Relaxed surfaces of SrPb2AsSb (R3m)

Miller indices refer to the conventional cell with roughly a = 4.5 Å, c = 28.7 Å. A slab's termination, or an adsorbate's site, needn't be the most stable one. Unless it was free, the lattice is the bulk crystal's, which may come from another functional.

A (0001) slab (2 As, 4 Pb, 2 Sb and 2 Sr atoms), relaxed in r2SCAN+rVV10 with the first 4 atoms held:
10
Lattice="4.4304 0 0 -2.2152 3.8369 0 0 0 31.7996" pbc="T T F"
As 0 0 13.238
Pb 2.215 1.279 14.627
Pb 0 2.558 17.172
Sb 0 0 18.719
Pb 0 0 7.695
Sb 2.215 1.279 9.261
Sr 0 2.558 11.384
Sr 2.215 1.279 20.857
As 0 2.558 22.711
Pb 0 0 24.115

A (11-20) slab (6 As, 12 Pb, 6 Sb and 6 Sr atoms), relaxed in r2SCAN+rVV10:
30
Lattice="7.6737 0 0 2.5579 9.4724 0 0 0 26.4761" pbc="T T F"
Sb 4.989 7.606 7.467
As 5.23 2.11 7.825
Sr 7.655 0.29 7.857
Pb 7.242 5.825 7.877
Pb 2.941 3.573 7.994
Sr 3.821 0.172 9.794
Pb 3.89 6.078 9.757
Sb 8.919 7.454 9.821
As 1.332 2.086 9.947
Pb 6.39 3.39 9.989
Sr 7.667 0.185 12.12
Pb 7.673 5.948 12.119
Sb 5.108 7.481 12.104
As 5.122 1.99 12.165
Pb 2.598 3.416 12.157
As 1.286 1.99 14.311
Pb 6.435 3.416 14.319
Sr 3.831 0.185 14.356
Pb 3.837 5.948 14.357
Sb 8.945 7.481 14.372
As 5.168 2.086 16.529
Pb 2.553 3.39 16.487
Sr 7.657 0.172 16.682
Pb 7.727 6.078 16.719
Sb 5.082 7.454 16.656
Pb 6.778 3.573 18.482
Sr 3.818 0.29 18.619
Pb 3.405 5.825 18.599
As 1.393 2.11 18.651
Sb 8.826 7.606 19.009

A (0 1 -1 11) slab (6 As, 12 Pb, 6 Sb and 6 Sr atoms), relaxed in r2SCAN+rVV10 with the first 14 atoms held:
30
Lattice="4.4304 0 0 2.2152 16.9602 0 0 0 29.0035" pbc="T T F"
Pb 2.215 13.932 11.986
As 4.43 6.43 12.294
Sb 4.43 15.857 12.555
Pb 2.215 8.267 12.732
Sr 4.43 1.173 13.645
Pb 4.43 10.75 14.129
As 2.215 3.248 14.437
Sb 2.215 12.674 14.697
Pb 4.43 5.084 14.875
Sr 4.43 14.95 15.788
Pb 2.215 7.567 16.272
As 4.43 0.065 16.58
Sb 4.43 9.492 16.84
Pb 2.215 1.902 17.018
Pb 4.43 3.553 7.73
Sb 2.215 5.463 8.206
Sr 4.43 7.492 9.346
Pb 2.215 0.164 9.816
As 2.215 9.576 10.223
Sb 4.43 2.07 10.433
Pb 4.43 11.219 10.878
Sr 2.215 4.334 11.354
Sr 2.215 11.868 17.957
Pb 4.43 4.628 18.165
As 4.43 13.931 18.709
Sb 2.215 6.331 19.103
Pb 2.215 15.749 19.176
Sr 4.43 8.766 20.06
As 2.215 10.722 20.795
Pb 4.43 12.49 21.299

A (01-18) slab (6 As, 12 Pb, 6 Sb and 6 Sr atoms), relaxed in r2SCAN+rVV10 with the first 10 atoms held:
30
Lattice="4.4304 0 0 0 13.9432 0 0 0 30.0408" pbc="T T F"
Pb 0 12.372 12.913
Sb 2.215 0.418 13.179
Sr 0 2.834 13.907
As 2.215 5.006 14.371
Pb 0 6.888 14.521
Pb 2.215 9.556 15.52
Sb 0 11.545 15.786
Sr 2.215 0.019 16.514
As 0 2.191 16.977
Pb 2.215 4.073 17.128
Pb 0 4.276 7.683
Sb 2.215 6.235 7.898
Sr 0 8.41 8.752
As 2.215 10.575 9.349
Pb 0 12.307 9.674
Pb 2.215 1.289 10.282
Sb 0 3.247 10.6
Sr 2.215 5.608 11.172
As 0 7.773 11.824
Pb 2.215 9.618 12.035
Pb 0 6.733 18.216
Sb 2.215 8.731 18.393
Sr 0 11.19 19.134
As 2.215 13.343 19.531
Pb 0 1.252 19.729
Pb 2.215 4.131 20.469
Sb 0 5.937 21.194
Sr 2.215 8.499 21.686
As 0 10.548 22.122
Pb 2.215 12.37 22.328
